Relaxed point defects in Al16Sb19 (R3)

Each is one defect in a periodic cell, named by the atoms that it adds and removes. Nearby atoms may have rearranged, and its site needn't be the most stable one. Unless it was free, the lattice is the bulk crystal's, which may come from another functional.

One Al vacancy (Al31Sb38, charge -1), loosely relaxed in r2SCAN+rVV10:
69
Lattice="-7.5447 4.3559 10.5808 -7.5447 -4.3559 -10.5808 0 -8.7119 10.5808" pbc="T T T"
Sb -5.03 -4.351 -4.435
Sb -8.812 -2.153 -4.385
Sb -8.844 -6.587 -4.349
Al -10.148 -4.35 -3.588
Al -6.291 -6.548 -3.544
Al -6.278 -2.143 -3.527
Sb -6.302 -6.53 -0.876
Sb -10.076 -4.361 -0.907
Sb -6.253 -2.149 -0.858
Al -7.501 -8.792 -0.063
Al -11.471 -2.204 -0.102
Al -7.552 -4.328 -0.027
Al -3.719 -2.122 0.098
Al -7.596 -0.002 0.064
Sb -7.516 -8.636 2.633
Sb -11.33 -6.555 2.628
Sb -3.761 -6.529 2.623
Sb -7.537 -4.316 2.637
Sb -11.24 -2.216 2.59
Sb -7.238 0.033 2.709
Sb -3.942 -1.935 2.795
Sb -8.688 -11.158 3.347
Sb -12.946 -0.011 3.288
Sb -1.142 -1.92 3.386
Al -8.822 -6.48 3.524
Al -12.574 -4.362 3.523
Al -4.971 -4.307 3.466
Al -8.703 -2.037 3.476
Al -4.992 -8.713 3.566
Sb -5.041 0.09 5.961
Sb -5.044 -4.357 6.147
Sb -8.795 -2.161 6.148
Sb -12.637 -8.685 6.205
Sb -4.958 -8.698 6.236
Sb -1.261 -6.577 6.227
Sb -8.799 -6.531 6.18
Sb -12.587 -4.378 6.183
Sb -8.788 2.222 6.194
Al -6.24 -2.103 6.941
Al -10.057 -4.339 7.031
Al -10.018 0.031 7.037
Al -10.122 -8.674 7.05
Al -6.282 -6.532 7.072
Al -2.567 -4.441 7.116
Al -6.271 2.151 7.149
Al -13.854 -6.523 7.193
Al -2.476 -8.728 7.302
Sb -6.279 -2.176 9.624
Sb -10.103 -8.738 9.715
Sb -6.265 -6.565 9.736
Sb -10.074 -4.384 9.688
Sb -10.077 0.026 9.715
Sb -14.028 -6.768 9.822
Sb -2.541 -4.433 9.801
Sb -6.47 2.401 9.797
Sb -2.176 -8.736 9.979
Al -11.463 -6.554 10.492
Al -7.539 -4.363 10.534
Al -11.309 -2.186 10.539
Al -3.777 -2.202 10.542
Al -7.485 0.055 10.461
Al -3.748 -6.694 10.698
Sb -11.243 -6.505 13.182
Sb -7.542 -4.364 13.206
Sb -7.543 -0.084 13.175
Sb -3.978 -6.777 13.436
Al -8.707 -6.624 14.1
Al -5.011 -4.404 14.121
Al -8.82 -2.226 14.145

One Al vacancy (Al31Sb38, charge -3), relaxed in r2SCAN+rVV10:
69
Lattice="-7.5447 4.3559 10.5808 -7.5447 -4.3559 -10.5808 0 -8.7119 10.5808" pbc="T T T"
Sb -8.809 -6.561 -4.414
Sb -5.004 -4.361 -4.406
Sb -8.833 -2.124 -4.422
Al -6.29 -2.133 -3.573
Al -6.259 -6.573 -3.534
Al -10.061 -4.338 -3.544
Sb -6.31 -6.534 -0.871
Sb -10.037 -4.388 -0.879
Sb -6.302 -2.18 -0.902
Al -11.416 -2.221 -0.089
Al -3.746 -2.05 -0.092
Al -7.45 -8.804 0.054
Al -11.32 -6.557 0.078
Al -7.526 -4.335 0.072
Sb -3.807 -6.56 2.638
Sb -11.23 -2.28 2.61
Sb -3.843 -2.208 2.611
Sb -7.532 -0.03 2.644
Sb -7.731 -8.434 2.72
Sb -11.078 -6.509 2.716
Sb -7.636 -4.602 2.699
Sb -8.584 -11.122 3.296
Sb -1.052 -1.872 3.319
Sb -12.888 -0.036 3.319
Al -5.173 -8.718 3.495
Al -12.546 -4.456 3.519
Al -5.124 -4.382 3.504
Al -8.681 -2.29 3.506
Al -5.006 0.037 3.538
Sb -8.803 -6.526 5.903
Sb -12.597 -8.691 6.227
Sb -5.012 -8.678 6.176
Sb -1.236 -6.576 6.236
Sb -12.561 -4.404 6.197
Sb -5.051 -4.39 6.176
Sb -8.794 -2.215 6.176
Sb -5.051 0.042 6.207
Sb -8.773 2.214 6.235
Al -10.044 -8.551 7.038
Al -6.422 -6.541 7.044
Al -9.999 -4.46 7.043
Al -9.991 -0.001 7.045
Al -2.542 -4.411 7.067
Al -6.27 -2.185 7.052
Al -2.536 -8.708 7.232
Al -6.272 2.218 7.249
Al -13.825 -6.526 7.264
Sb -10.09 -8.73 9.712
Sb -6.285 -6.528 9.71
Sb -10.059 -4.37 9.709
Sb -2.473 -4.358 9.726
Sb -6.273 -2.183 9.71
Sb -10.065 0.025 9.714
Sb -2.223 -8.708 9.869
Sb -13.985 -6.788 9.902
Sb -6.434 2.431 9.897
Al -3.721 -6.615 10.487
Al -11.429 -6.526 10.505
Al -11.319 -2.172 10.548
Al -7.475 0.079 10.49
Al -7.565 -8.699 10.552
Al -7.547 -4.349 10.578
Sb -11.263 -6.482 13.207
Sb -3.825 -6.464 13.187
Sb -7.528 -4.359 13.242
Sb -7.541 -0.102 13.189
Al -4.988 -4.195 14.131
Al -8.75 -6.55 14.16
Al -8.856 -2.222 14.159

One Al vacancy (Al31Sb38, charge -2, atomic moments summing to 0.5 μB), relaxed in r2SCAN+rVV10:
69
Lattice="-7.5447 4.3559 10.5808 -7.5447 -4.3559 -10.5808 0 -8.7119 10.5808" pbc="T T T"
Sb -8.842 -6.576 -4.391
Sb -5.018 -4.348 -4.431
Sb -8.823 -2.156 -4.417
Al -6.291 -6.542 -3.553
Al -10.153 -4.351 -3.596
Al -6.291 -2.145 -3.535
Sb -6.303 -6.525 -0.883
Sb -10.07 -4.356 -0.913
Sb -6.289 -2.15 -0.865
Al -7.476 -8.802 -0.087
Al -11.457 -2.19 -0.099
Al -7.553 -4.326 -0.019
Al -3.753 -2.081 0.081
Al -7.597 0.005 0.086
Sb -7.508 -8.622 2.61
Sb -11.333 -6.544 2.631
Sb -3.76 -6.54 2.63
Sb -7.533 -4.324 2.649
Sb -11.242 -2.22 2.594
Sb -7.223 0.011 2.72
Sb -3.968 -1.948 2.779
Sb -8.703 -11.128 3.304
Sb -1.165 -1.934 3.337
Sb -12.936 -0.006 3.293
Al -8.825 -6.482 3.527
Al -12.572 -4.355 3.535
Al -4.962 -4.305 3.471
Al -8.7 -2.036 3.477
Al -4.996 -8.718 3.556
Sb -5.071 0.071 6.008
Sb -5.052 -4.365 6.147
Sb -8.79 -2.168 6.147
Sb -12.638 -8.686 6.19
Sb -4.975 -8.702 6.221
Sb -1.25 -6.583 6.24
Sb -8.806 -6.529 6.184
Sb -12.593 -4.39 6.197
Sb -8.788 2.22 6.188
Al -10.126 -8.678 7.046
Al -10.058 -4.329 7.045
Al -6.242 -2.115 6.987
Al -10.007 0.03 7.048
Al -6.285 -6.532 7.083
Al -2.557 -4.427 7.089
Al -13.843 -6.533 7.248
Al -6.277 2.167 7.16
Al -2.492 -8.729 7.287
Sb -10.096 -8.724 9.71
Sb -6.272 -6.569 9.742
Sb -10.051 -4.371 9.703
Sb -6.282 -2.178 9.666
Sb -10.092 0.042 9.721
Sb -2.523 -4.426 9.761
Sb -6.46 2.397 9.806
Sb -2.235 -8.744 9.938
Sb -14 -6.805 9.882
Al -11.445 -6.52 10.486
Al -11.304 -2.173 10.541
Al -3.762 -2.201 10.542
Al -7.501 0.066 10.481
Al -7.522 -4.366 10.564
Al -3.74 -6.673 10.683
Sb -11.235 -6.504 13.182
Sb -7.533 -4.387 13.233
Sb -7.538 -0.1 13.184
Sb -3.973 -6.786 13.39
Al -8.699 -6.651 14.101
Al -4.981 -4.415 14.1
Al -8.812 -2.235 14.158

One Sb vacancy (Al32Sb37, charge +1), relaxed in r2SCAN+rVV10:
69
Lattice="-7.5447 4.3559 10.5808 -7.5447 -4.3559 -10.5808 0 -8.7119 10.5808" pbc="T T T"
Sb -8.877 -6.524 -4.454
Sb -8.905 -2.211 -4.457
Sb -5.01 -4.346 -4.449
Al -10.527 -4.386 -4.061
Al -6.312 -6.515 -3.585
Al -6.361 -2.182 -3.567
Sb -10.195 -4.36 -1.242
Sb -6.316 -6.522 -0.928
Sb -6.318 -2.176 -0.896
Al -7.671 -4.35 -0.192
Al -7.455 -8.802 -0.129
Al -11.261 -6.526 -0.09
Al -11.378 -2.216 -0.134
Al -3.771 -2.02 -0.061
Al -3.788 -6.52 -0.044
Al -7.472 0.007 0.129
Sb -7.591 -4.366 2.515
Sb -7.481 -8.607 2.565
Sb -3.747 -6.564 2.621
Sb -11.303 -6.532 2.59
Sb -11.19 -2.244 2.573
Sb -3.82 -2.174 2.662
Sb -7.225 -0.005 2.874
Sb -8.557 -11.135 3.292
Sb -1.033 -1.944 3.288
Sb -12.882 -0.02 3.274
Al -5.06 -4.401 3.438
Al -4.982 -8.739 3.549
Al -8.818 -6.504 3.524
Al -12.533 -4.362 3.543
Al -8.682 -2.139 3.513
Al -4.652 -0.029 4.131
Sb -5.008 -4.409 6.109
Sb -12.551 -8.652 6.241
Sb -5.049 -8.715 6.202
Sb -1.252 -6.593 6.248
Sb -8.815 -6.525 6.177
Sb -12.616 -4.38 6.198
Sb -8.848 -2.168 6.162
Sb -8.827 2.239 6.237
Al -10.037 -8.693 7.125
Al -6.319 -6.555 7.091
Al -10.102 -4.369 7.082
Al -2.5 -4.405 7.064
Al -10.034 0.041 7.098
Al -6.461 -2.517 7.169
Al -2.581 -8.683 7.288
Al -13.853 -6.512 7.282
Al -6.524 2.634 7.469
Sb -6.272 -6.531 9.748
Sb -10.065 -4.359 9.727
Sb -2.503 -4.405 9.731
Sb -6.273 -2.141 9.739
Sb -10.014 -8.717 9.802
Sb -10.1 0.05 9.752
Sb -2.202 -8.715 9.91
Sb -13.984 -6.82 9.911
Sb -6.431 2.46 10.043
Al -3.726 -6.666 10.55
Al -11.424 -6.524 10.503
Al -7.529 0.102 10.494
Al -7.545 -4.354 10.581
Sb -11.183 -6.527 13.197
Sb -7.51 -4.362 13.245
Sb -7.499 -0.136 13.178
Sb -3.799 -6.578 13.278
Al -4.992 -4.335 14.149
Al -8.664 -6.58 14.169
Al -8.809 -2.225 14.182

One Sb vacancy (Al32Sb37, charge -1), relaxed in r2SCAN+rVV10:
69
Lattice="-7.5447 4.3559 10.5808 -7.5447 -4.3559 -10.5808 0 -8.7119 10.5808" pbc="T T T"
Sb -5.029 -4.276 -4.801
Sb -8.786 -6.557 -4.398
Sb -8.78 -2.149 -4.38
Al -6.185 -6.434 -3.676
Al -6.193 -2.236 -3.56
Al -10.062 -4.353 -3.541
Sb -6.255 -6.533 -0.988
Sb -10.032 -4.363 -0.874
Sb -6.249 -2.182 -0.877
Al -7.475 -8.8 -0.099
Al -3.686 -2.068 -0.081
Al -7.506 -4.383 -0.028
Al -7.555 -0.02 0.006
Al -11.403 -2.256 0.072
Sb -7.479 -8.655 2.615
Sb -3.78 -6.561 2.63
Sb -11.316 -6.521 2.624
Sb -7.543 -4.36 2.64
Sb -3.785 -2.201 2.619
Sb -11.456 -1.911 2.728
Sb -7.544 -0.045 2.682
Sb -8.607 -11.197 3.346
Sb -1.025 -1.876 3.34
Al -12.476 -4.25 3.45
Al -8.82 -6.525 3.54
Al -5.036 -4.401 3.547
Al -8.933 -2.216 3.488
Al -4.939 -8.801 3.57
Al -5.026 0.003 3.567
Sb -12.572 -4.354 6.137
Sb -12.612 -8.724 6.219
Sb -4.98 -8.699 6.241
Sb -1.249 -6.579 6.202
Sb -8.804 -6.539 6.203
Sb -5.037 -4.355 6.199
Sb -8.825 -2.185 6.177
Sb -5.046 0.032 6.227
Sb -8.772 2.18 6.244
Al -10.164 0.014 6.969
Al -10.102 -8.69 7.088
Al -13.826 -6.518 7.124
Al -6.285 -6.546 7.084
Al -10.08 -4.362 7.084
Al -2.511 -4.406 7.051
Al -6.31 -2.167 7.06
Al -2.482 -8.732 7.254
Al -6.293 2.182 7.269
Sb -6.288 -6.538 9.744
Sb -2.499 -4.384 9.713
Sb -6.312 -2.158 9.723
Sb -10.068 0.019 9.66
Sb -10.084 -8.778 9.756
Sb -13.931 -6.739 9.755
Sb -10.114 -4.432 9.764
Sb -2.144 -8.677 9.906
Sb -6.383 2.465 9.906
Al -3.724 -6.645 10.502
Al -11.31 -2.182 10.543
Al -3.763 -2.197 10.538
Al -7.509 0.129 10.475
Al -7.572 -4.357 10.587
Al -11.426 -6.643 10.686
Sb -3.827 -6.494 13.203
Sb -7.559 -4.377 13.245
Sb -7.504 -0.079 13.169
Sb -11.394 -6.728 13.376
Al -8.824 -2.202 14.132
Al -8.85 -6.569 14.156
Al -5.045 -4.304 14.154

One Sb vacancy (Al32Sb37, charge -3), relaxed in r2SCAN+rVV10:
69
Lattice="-7.5447 4.3559 10.5808 -7.5447 -4.3559 -10.5808 0 -8.7119 10.5808" pbc="T T T"
Sb -5.072 -4.358 -4.765
Sb -8.771 -6.566 -4.384
Sb -8.78 -2.147 -4.377
Al -6.168 -6.43 -3.558
Al -10.061 -4.358 -3.554
Al -6.183 -2.281 -3.559
Sb -6.275 -6.546 -0.884
Sb -10.038 -4.35 -0.886
Sb -6.291 -2.171 -0.885
Al -7.433 -8.82 -0.083
Al -3.724 -2.07 -0.094
Al -11.284 -6.551 -0.038
Al -7.518 -4.362 -0.015
Al -11.415 -2.222 0.044
Al -7.583 -0.004 -0.007
Sb -7.469 -8.66 2.621
Sb -3.766 -6.566 2.646
Sb -11.309 -6.523 2.635
Sb -3.791 -2.2 2.618
Sb -7.538 -4.343 2.651
Sb -11.45 -1.967 2.684
Sb -7.56 -0.005 2.662
Sb -8.592 -11.206 3.348
Sb -1.01 -1.884 3.343
Al -4.895 -8.84 3.514
Al -8.804 -6.524 3.539
Al -5.023 -4.399 3.542
Al -12.473 -4.25 3.497
Al -8.929 -2.184 3.474
Al -5.036 0.011 3.545
Sb -12.626 -8.706 6.242
Sb -4.984 -8.737 6.198
Sb -1.223 -6.588 6.24
Sb -8.808 -6.527 6.196
Sb -12.59 -4.37 6.178
Sb -5.036 -4.367 6.195
Sb -8.823 -2.151 6.154
Sb -5.048 0.038 6.203
Sb -8.802 2.177 6.202
Al -6.306 -2.163 7.043
Al -10.205 0.026 6.98
Al -10.102 -8.682 7.089
Al -6.277 -6.574 7.059
Al -2.505 -4.408 7.056
Al -10.069 -4.32 7.058
Al -2.499 -8.739 7.242
Al -6.323 2.184 7.246
Al -13.809 -6.498 7.257
Sb -10.11 -8.731 9.745
Sb -6.283 -6.542 9.725
Sb -10.056 -4.375 9.717
Sb -2.474 -4.39 9.721
Sb -6.275 -2.17 9.706
Sb -10.063 0.023 9.665
Sb -2.188 -8.723 9.89
Sb -13.943 -6.801 9.879
Sb -6.41 2.421 9.88
Al -3.716 -6.652 10.492
Al -7.491 0.105 10.478
Al -11.405 -6.501 10.638
Al -7.537 -4.34 10.574
Al -11.286 -2.159 10.554
Sb -3.82 -6.487 13.199
Sb -7.542 -4.381 13.24
Sb -7.498 -0.102 13.181
Sb -11.438 -6.776 13.279
Al -8.929 -6.528 14.099
Al -5.04 -4.297 14.171
Al -8.807 -2.209 14.163

One Sb vacancy (Al32Sb37, charge -2, atomic moments summing to 0.5 μB), relaxed in r2SCAN+rVV10:
69
Lattice="-7.5447 4.3559 10.5808 -7.5447 -4.3559 -10.5808 0 -8.7119 10.5808" pbc="T T T"
Sb -5.048 -4.305 -4.78
Sb -8.779 -6.562 -4.397
Sb -8.78 -2.147 -4.375
Al -6.178 -6.431 -3.63
Al -6.19 -2.252 -3.553
Al -10.06 -4.356 -3.548
Sb -6.262 -6.537 -0.946
Sb -10.032 -4.36 -0.882
Sb -6.272 -2.178 -0.876
Al -7.454 -8.806 -0.096
Al -3.706 -2.07 -0.088
Al -7.51 -4.375 -0.022
Al -7.567 -0.012 0.004
Al -11.407 -2.244 0.056
Sb -7.476 -8.657 2.614
Sb -3.778 -6.565 2.636
Sb -11.316 -6.521 2.627
Sb -7.541 -4.357 2.645
Sb -3.79 -2.202 2.618
Sb -11.451 -1.937 2.701
Sb -7.551 -0.03 2.675
Sb -8.604 -11.195 3.349
Sb -1.019 -1.88 3.337
Al -8.815 -6.526 3.54
Al -5.031 -4.401 3.546
Al -12.477 -4.247 3.468
Al -8.931 -2.204 3.483
Al -4.924 -8.815 3.551
Al -5.031 0.006 3.559
Sb -12.619 -8.711 6.229
Sb -4.98 -8.717 6.226
Sb -1.237 -6.582 6.219
Sb -8.805 -6.531 6.2
Sb -12.578 -4.36 6.151
Sb -5.037 -4.361 6.199
Sb -8.823 -2.168 6.168
Sb -5.047 0.036 6.217
Sb -8.786 2.18 6.228
Al -10.181 0.021 6.978
Al -10.102 -8.683 7.088
Al -6.281 -6.559 7.076
Al -2.508 -4.406 7.054
Al -10.074 -4.341 7.074
Al -6.307 -2.165 7.054
Al -13.818 -6.503 7.185
Al -2.488 -8.733 7.251
Al -6.305 2.187 7.257
Sb -10.093 -8.763 9.749
Sb -6.285 -6.541 9.738
Sb -10.088 -4.41 9.745
Sb -2.488 -4.388 9.717
Sb -6.295 -2.166 9.716
Sb -10.065 0.019 9.664
Sb -13.937 -6.767 9.812
Sb -2.166 -8.705 9.901
Sb -6.396 2.44 9.892
Al -3.718 -6.651 10.497
Al -11.298 -2.173 10.546
Al -3.751 -2.197 10.539
Al -7.5 0.117 10.475
Al -7.556 -4.35 10.581
Al -11.414 -6.584 10.657
Sb -3.827 -6.492 13.2
Sb -7.552 -4.38 13.242
Sb -7.505 -0.092 13.173
Sb -11.409 -6.742 13.331
Al -8.881 -6.552 14.135
Al -8.819 -2.206 14.146
Al -5.043 -4.299 14.161

One interstitial Al atom (Al33Sb38, charge +1), relaxed in r2SCAN+rVV10:
71
Lattice="-7.5447 4.3559 10.5808 -7.5447 -4.3559 -10.5808 0 -8.7119 10.5808" pbc="T T T"
Sb -8.877 -2.067 -4.558
Sb -5.068 -4.272 -4.351
Sb -8.868 -6.458 -4.348
Al -6.312 -6.493 -3.557
Al -10.055 -4.16 -3.504
Al -6.459 -2.094 -3.523
Sb -6.318 -6.443 -0.896
Sb -6.324 -2.144 -0.858
Sb -10.101 -4.301 -0.842
Al -7.528 -8.654 -0.082
Al -11.332 -6.496 -0.004
Al -3.804 -6.487 -0.01
Al -7.59 -4.295 0.029
Al -11.388 -2.114 0.005
Al -3.802 -2.111 -0.014
Al -7.708 -12.767 0.282
Sb -7.562 -8.825 2.565
Sb -3.783 -6.555 2.65
Sb -11.333 -6.531 2.655
Sb -7.561 -4.438 2.684
Sb -11.254 -2.196 2.664
Sb -3.856 -2.179 2.667
Sb -7.486 -0.022 2.675
Sb -8.358 -11.644 2.83
Sb -1.103 -1.865 3.392
Sb -12.909 0.045 3.389
Al -5.086 -8.703 3.555
Al -8.839 -6.637 3.572
Al -5.042 -4.398 3.573
Al -12.571 -4.338 3.558
Al -8.73 -2.192 3.589
Al -4.988 0.076 3.61
Sb -12.566 -8.695 6.24
Sb -5.09 -8.684 6.2
Sb -8.848 -6.531 6.22
Sb -1.281 -6.515 6.213
Sb -12.591 -4.318 6.195
Sb -5.072 -4.311 6.214
Sb -8.813 -2.148 6.229
Sb -8.802 2.223 6.232
Sb -5.059 0.103 6.276
Al -13.837 -6.511 7.038
Al -2.556 -4.336 7.048
Al -10.054 -8.718 7.147
Al -2.57 -8.684 7.05
Al -6.33 -6.492 7.066
Al -10.072 -4.33 7.076
Al -6.292 -2.104 7.091
Al -10.059 0.05 7.062
Al -6.328 2.28 7.218
Sb -2.539 -8.678 9.687
Sb -13.849 -6.497 9.678
Sb -6.344 -6.476 9.718
Sb -10.08 -4.312 9.738
Sb -2.53 -4.32 9.702
Sb -6.313 -2.113 9.746
Sb -10.093 0.052 9.728
Sb -10.088 -8.662 9.788
Sb -6.418 2.411 9.91
Al -3.82 -6.513 10.518
Al -7.557 -8.666 10.601
Al -11.357 -6.481 10.579
Al -7.567 -4.294 10.607
Al -7.56 0.102 10.57
Sb -3.657 -6.565 13.169
Sb -7.551 -0.078 13.233
Sb -11.247 -6.468 13.251
Sb -7.484 -4.386 13.264
Al -8.724 -6.564 14.171
Al -4.934 -4.383 14.168
Al -8.822 -2.235 14.156

One interstitial Al atom (Al33Sb38, charge +3), relaxed in r2SCAN+rVV10:
71
Lattice="-7.5447 4.3559 10.5808 -7.5447 -4.3559 -10.5808 0 -8.7119 10.5808" pbc="T T T"
Sb -8.797 -6.518 -4.393
Sb -4.989 -4.338 -4.383
Sb -8.783 -2.137 -4.39
Al -6.264 -6.524 -3.53
Al -10.061 -4.319 -3.536
Al -6.25 -2.137 -3.534
Sb -6.276 -6.485 -0.869
Sb -10.037 -4.329 -0.873
Sb -6.291 -2.165 -0.871
Al -7.544 -8.638 0.018
Al -11.308 -6.485 0.015
Al -3.767 -6.511 0.021
Al -7.537 -4.324 0.015
Al -3.786 -2.18 0.022
Al -11.268 -2.147 0.02
Sb -7.521 -8.591 2.681
Sb -11.311 -6.476 2.671
Sb -3.762 -6.524 2.674
Sb -7.525 -4.333 2.668
Sb -11.218 -2.201 2.683
Sb -3.832 -2.192 2.686
Sb -7.489 0.023 2.67
Sb -8.609 -11.138 3.345
Sb -1.071 -1.855 3.348
Sb -12.88 0.02 3.357
Al -4.995 -8.694 3.579
Al -8.831 -6.447 3.61
Al -5.032 -4.388 3.601
Al -12.566 -4.32 3.587
Al -8.707 -2.136 3.603
Al -4.994 0.051 3.582
Sb -4.995 -8.676 6.228
Sb -8.777 -6.486 6.243
Sb -12.552 -4.349 6.234
Sb -5.032 -4.332 6.235
Sb -8.769 -2.172 6.238
Sb -5.035 0.04 6.232
Sb -12.574 -8.673 6.269
Sb -1.237 -6.529 6.269
Sb -8.762 2.215 6.268
Al -2.491 -8.691 7.132
Al -10.05 -8.644 7.059
Al -13.821 -6.502 7.14
Al -6.264 -6.505 7.107
Al -2.522 -4.355 7.057
Al -10.042 -4.324 7.119
Al -6.264 -2.145 7.11
Al -9.994 0.02 7.064
Al -6.262 2.221 7.143
Sb -10.022 -8.707 9.719
Sb -2.494 -4.295 9.715
Sb -10.073 0.02 9.722
Sb -2.549 -8.68 9.818
Sb -13.797 -6.475 9.826
Sb -6.279 -6.499 9.756
Sb -10.039 -4.328 9.767
Sb -6.277 -2.155 9.756
Sb -6.266 2.181 9.832
Al -7.512 -8.683 10.596
Al -11.253 -6.526 10.604
Al -3.768 -6.445 10.597
Al -7.528 -4.321 10.622
Al -7.568 0.001 10.604
Sb -11.207 -6.489 13.269
Sb -3.816 -6.439 13.262
Sb -7.526 -4.331 13.275
Sb -7.542 -0.062 13.265
Al -8.697 -6.525 14.205
Al -5.031 -4.246 14.204
Al -8.826 -2.2 14.205
Al -7.542 -4.314 20.93

One interstitial Al atom (Al33Sb38, charge -1), relaxed in r2SCAN+rVV10:
71
Lattice="-7.5447 4.3559 10.5808 -7.5447 -4.3559 -10.5808 0 -8.7119 10.5808" pbc="T T T"
Sb -8.846 -6.628 -4.564
Sb -5.071 -4.398 -4.33
Sb -8.822 -2.237 -4.349
Al -6.423 -6.592 -3.523
Al -10.033 -4.511 -3.534
Al -6.301 -2.186 -3.496
Sb -6.299 -6.573 -0.857
Sb -10.068 -4.392 -0.872
Sb -6.329 -2.21 -0.838
Al -7.542 -8.767 0.02
Al -11.317 -6.553 0.036
Al -3.778 -6.527 0.006
Al -7.566 -4.402 0.026
Al -3.797 -2.16 -0.031
Al -7.577 -0.012 0.019
Al -11.321 -2.243 0.078
Al -0.124 -0.218 0.337
Sb -3.702 -2.095 2.614
Sb -7.486 -8.623 2.679
Sb -11.362 -6.511 2.693
Sb -3.711 -6.446 2.664
Sb -7.492 -4.372 2.685
Sb -11.284 -2.107 2.718
Sb -7.523 -0.019 2.68
Sb -0.811 -1.422 2.787
Sb -8.213 -11.281 3.453
Al -4.965 -8.62 3.54
Al -8.794 -2.212 3.524
Al -4.989 0.077 3.527
Sb -13.216 0.315 3.476
Al -8.854 -6.498 3.584
Al -12.534 -4.274 3.559
Al -4.939 -4.273 3.56
Sb -12.625 -8.714 6.209
Sb -5.036 -8.734 6.192
Sb -8.821 -6.549 6.231
Sb -1.272 -6.522 6.242
Sb -12.622 -4.397 6.235
Sb -5.005 -4.378 6.215
Sb -8.798 -2.223 6.185
Sb -5.022 -0.042 6.185
Sb -8.794 2.172 6.235
Al -10.105 -8.73 7.049
Al -10.044 -0.031 7.035
Al -2.521 -8.701 7.09
Al -6.286 -6.542 7.073
Al -10.101 -4.362 7.088
Al -2.493 -4.317 7.15
Al -6.286 -2.207 7.067
Al -6.256 2.142 7.088
Al -13.872 -6.572 7.189
Sb -10.096 -8.772 9.72
Sb -2.52 -8.701 9.733
Sb -6.302 -6.563 9.734
Sb -10.09 -4.381 9.745
Sb -6.291 -2.231 9.722
Sb -10.066 -0.003 9.7
Sb -6.277 2.175 9.727
Sb -2.534 -4.407 9.799
Sb -13.939 -6.712 9.877
Al -7.514 -0.018 10.542
Al -11.367 -6.574 10.572
Al -7.566 -4.386 10.606
Al -3.813 -6.562 10.69
Sb -11.267 -6.461 13.24
Sb -7.498 0.098 13.191
Sb -3.739 -6.457 13.324
Sb -7.592 -4.309 13.265
Al -5.078 -4.349 14.128
Al -8.751 -6.549 14.168
Al -8.765 -2.049 14.163

One interstitial Al atom (Al33Sb38, charge -3, atomic moments summing to 0.9 μB), relaxed in r2SCAN+rVV10:
71
Lattice="-7.5447 4.3559 10.5808 -7.5447 -4.3559 -10.5808 0 -8.7119 10.5808" pbc="T T T"
Sb -8.169 -5.459 -7.888
Sb -8.838 -6.62 -4.63
Sb -5.081 -4.421 -4.248
Sb -8.841 -2.274 -4.238
Al -6.437 -6.61 -3.524
Al -10.05 -4.555 -3.514
Al -6.308 -2.205 -3.447
Sb -6.295 -6.559 -0.867
Sb -10.082 -4.407 -0.857
Sb -6.303 -2.19 -0.794
Al -7.546 -8.733 0.006
Al -3.773 -6.516 0.019
Al -7.57 -4.388 0.027
Al -7.579 -0.005 0.041
Al -11.333 -2.237 0.074
Al -3.784 -2.169 0.085
Al -0.063 -0.121 0.252
Sb -7.458 -8.562 2.634
Sb -11.368 -6.562 2.705
Sb -3.708 -6.428 2.677
Sb -7.547 -4.369 2.686
Sb -11.344 -2.14 2.706
Sb -3.62 -2.149 2.712
Sb -7.557 -0.034 2.696
Sb -8.204 -11.242 3.537
Al -4.964 -8.59 3.513
Al -12.599 -4.326 3.504
Al -4.995 -4.256 3.523
Al -8.856 -2.215 3.506
Al -4.999 -0.019 3.487
Sb -13.185 0.366 3.53
Al -8.857 -6.507 3.554
Sb -5.059 -8.76 6.173
Sb -12.625 -8.748 6.207
Sb -8.831 -6.572 6.212
Sb -1.285 -6.553 6.217
Sb -12.616 -4.4 6.192
Sb -5.025 -4.396 6.196
Sb -8.806 -2.218 6.174
Sb -5.031 -0.057 6.164
Sb -8.813 2.158 6.228
Al -10.107 -8.751 7.073
Al -2.547 -8.718 7.093
Al -13.866 -6.569 7.132
Al -6.295 -6.562 7.066
Al -10.098 -4.367 7.059
Al -2.487 -4.312 7.095
Al -6.291 -2.217 7.069
Al -10.059 -0.038 7.075
Al -6.274 2.11 7.093
Sb -10.1 -8.75 9.738
Sb -2.516 -8.726 9.735
Sb -6.295 -6.565 9.728
Sb -10.072 -4.356 9.714
Sb -6.297 -2.212 9.731
Sb -10.047 0.01 9.736
Sb -6.294 2.163 9.731
Sb -13.901 -6.642 9.81
Sb -2.534 -4.412 9.758
Al -11.343 -6.531 10.568
Al -7.553 -4.383 10.605
Al -3.776 -2.22 10.632
Al -3.794 -6.575 10.682
Al -7.517 -0.02 10.655
Sb -11.226 -6.373 13.204
Sb -3.742 -6.536 13.314
Sb -7.557 -4.357 13.267
Sb -7.581 0.133 13.287
Al -5.052 -4.418 14.12
Al -8.733 -2.095 14.123
Al -8.757 -6.549 14.153
